CsPo (P63/mmc)

This crystal was modelled from CsPo (Pbam; itself a constructed crystal) by relaxing it anew from a structure of space group P63/mmc.

Method
The geometry is from r2SCAN (VASP, 450 eV cutoff) under symmetry constraints. Values from PBEsol (VASP) and the machine-learned potential PET-MAD-S 1.6 follow a separate relaxation.

Computing times, on virtual CPUs of a shared Intel Xeon server
Method | k-points | One run
r2SCAN (VASP) | 5×5×4 | 2.1 min on 1 CPU
PBEsol (VASP) | 5×5×4 | 54 s on 1 CPU
r2SCAN+SOC (VASP) | 5×5×4 | 10 min on 1 CPU
TASK (VASP) | 5×5×4 | 1.8 min on 1 CPU
HSE06 (VASP) | 6×6×6 | 5.4 min on 12 CPUs
PET-MAD-S 1.6 | n/a | under 1 s on 1 CPU
One run is the wall time to compute the 4-atom cell from scratch, at fixed geometry with those k-points, plus any analysis of its bands, orbitals and charges, which differs between methods. HSE06 (VASP) takes its exact exchange from every second k-point along each axis.

Structure
data_CsPo
_symmetry_space_group_name_H-M 'P63/mmc'
_symmetry_Int_Tables_number 194
_cell_length_a 6.288
_cell_length_b 6.288
_cell_length_c 6.595
_cell_angle_alpha 90
_cell_angle_beta 90
_cell_angle_gamma 120
loop_
_atom_site_label
_atom_site_fract_x
_atom_site_fract_y
_atom_site_fract_z
Cs1 0.3333 0.6667 0.25
Po1 0 0 0

Stability
At 0 K, PBEsol finds no imaginary vibration at the zone centre. In r2SCAN another structure, of space group Pbam, lies 34 meV/atom lower.

Properties
Property | r2SCAN | PBEsol | PET-MAD-S 1.6
Formation energy (eV/atom) | −0.919 | −0.739 | −0.955
Volume per atom (Å³) | 56.46 | 53.45 | 55.99
Bulk modulus (GPa) | n/a | 15 | 13
Shear modulus (GPa) | n/a | 7 | 5
Debye temperature from elasticity (K) | n/a | 100 | 86
Highest TO phonon at Γ (cm⁻¹) | n/a | 96 | 66

It has no band gap in r2SCAN. It has none in HSE06 either.